Relaxed structures: Ag2CrO2

One point defect at a time was put into Ag2CrO2: O vacancy; Cr vacancy; Ag-on-Cr antisite. The perfect cell has 35 atoms. Its lattice was held, and the atoms relaxed.

Ag2CrO2 (P-3m1), spin-polarized, relaxed in r2SCAN:
{"group": "P-3m1", "cell": {"a": 2.941, "c": 8.69}, "sites": [["Ag", "2d", "1/3", "2/3", 0.63], ["Cr", "1a", 0, 0, 0], ["O", "2d", "1/3", "2/3", 0.8857]]}

Ag2CrO2 (P-3m1), spin-polarized, relaxed in PBEsol:
{"group": "P-3m1", "cell": {"a": 2.909, "c": 8.668}, "sites": [["Ag", "2d", "1/3", "2/3", 0.3711], ["Cr", "1a", 0, 0, 0], ["O", "2d", "1/3", "2/3", 0.114]]}

A neutral O vacancy in Ag2CrO2 (P-3m1), 35-atom cell, spin-polarized, relaxed in r2SCAN:
{"group": "P3", "cell": {"a": 7.782, "c": 8.69}, "sites": [["Ag", "1a", 0, 0, 0.6298], ["Ag", "1b", "1/3", "2/3", 0.3638], ["Ag", "3d", 0.0497, 0.2399, 0.3705], ["Ag", "3d", 0.1421, 0.7147, 0.6305], ["Ag", "3d", 0.4288, 0.1435, 0.6283], ["Ag", "3d", 0.476, 0.3831, 0.3702], ["Cr", "1c", "2/3", "1/3", 0.0016], ["Cr", "3d", 0.0886, 0.4711, 0.9968], ["Cr", "3d", 0.2372, 0.191, 0.0011], ["O", "1a", 0, 0, 0.8858], ["O", "3d", 0.0471, 0.2384, 0.1151], ["O", "3d", 0.147, 0.7136, 0.8888], ["O", "3d", 0.4286, 0.144, 0.8851], ["O", "3d", 0.4763, 0.3816, 0.1153]]}

A neutral O vacancy in Ag2CrO2 (P-3m1), 35-atom cell, spin-polarized, relaxed in PBEsol:
{"group": "P3", "cell": {"a": 7.695, "c": 8.668}, "sites": [["Ag", "1a", 0, 0, 0.371], ["Ag", "1b", "1/3", "2/3", 0.6859], ["Ag", "3d", 0.0481, 0.8082, 0.6281], ["Ag", "3d", 0.1474, 0.4341, 0.3752], ["Ag", "3d", 0.4275, 0.2843, 0.3701], ["Ag", "3d", 0.4763, 0.0931, 0.6275], ["Cr", "1c", "2/3", "1/3", 0.9989], ["Cr", "3d", 0.0955, 0.6185, 0.9952], ["Cr", "3d", 0.238, 0.0474, 0.9985], ["O", "1a", 0, 0, 0.1132], ["O", "3d", 0.0458, 0.8107, 0.8846], ["O", "3d", 0.1491, 0.4358, 0.1058], ["O", "3d", 0.428, 0.2859, 0.1125], ["O", "3d", 0.4766, 0.0985, 0.8842]]}

A neutral Cr vacancy in Ag2CrO2 (P-3m1), 35-atom cell, spin-polarized, relaxed in r2SCAN:
{"group": "P-3", "cell": {"a": 7.782, "c": 8.69}, "sites": [["Ag", "2d", "1/3", "2/3", 0.6364], ["Ag", "6g", 0.0485, 0.2366, 0.6308], ["Ag", "6g", 0.0961, 0.4777, 0.3713], ["Cr", "6g", 0.1397, 0.7204, 0.0015], ["O", "2d", "1/3", "2/3", 0.8962], ["O", "6g", 0.0564, 0.2734, 0.8822], ["O", "6g", 0.095, 0.474, 0.1164]]}

A neutral Cr vacancy in Ag2CrO2 (P-3m1), 35-atom cell, spin-polarized, relaxed in PBEsol:
{"group": "P-3", "cell": {"a": 7.695, "c": 8.668}, "sites": [["Ag", "2d", "1/3", "2/3", 0.8653], ["Ag", "6g", 0.0486, 0.8112, 0.8705], ["Ag", "6g", 0.0962, 0.6186, 0.1282], ["Cr", "6g", 0.1391, 0.4174, 0.4993], ["O", "2d", "1/3", "2/3", 0.6039], ["O", "6g", 0.0563, 0.7831, 0.6192], ["O", "6g", 0.0956, 0.6217, 0.3849]]}

A neutral Ag-on-Cr antisite in Ag2CrO2 (P-3m1), 35-atom cell, spin-polarized, relaxed in r2SCAN:
{"group": "P-3", "cell": {"a": 7.782, "c": 8.69}, "sites": [["Ag", "1a", 0, 0, 0], ["Ag", "2d", "1/3", "2/3", 0.6314], ["Ag", "6g", 0.0482, 0.2379, 0.6278], ["Ag", "6g", 0.0952, 0.4774, 0.3707], ["Cr", "6g", 0.1426, 0.712, 0.0012], ["O", "2d", "1/3", "2/3", 0.8891], ["O", "6g", 0.055, 0.2681, 0.8791], ["O", "6g", 0.096, 0.4754, 0.1161]]}

A neutral Ag-on-Cr antisite in Ag2CrO2 (P-3m1), 35-atom cell, spin-polarized, relaxed in PBEsol:
{"group": "P-3", "cell": {"a": 7.695, "c": 8.668}, "sites": [["Ag", "1a", 0, 0, 0], ["Ag", "2d", "1/3", "2/3", 0.3681], ["Ag", "6g", 0.0489, 0.8102, 0.3735], ["Ag", "6g", 0.0961, 0.6178, 0.6283], ["Cr", "6g", 0.1402, 0.4267, 0.9989], ["O", "2d", "1/3", "2/3", 0.1074], ["O", "6g", 0.0596, 0.7741, 0.1245], ["O", "6g", 0.098, 0.6237, 0.884]]}
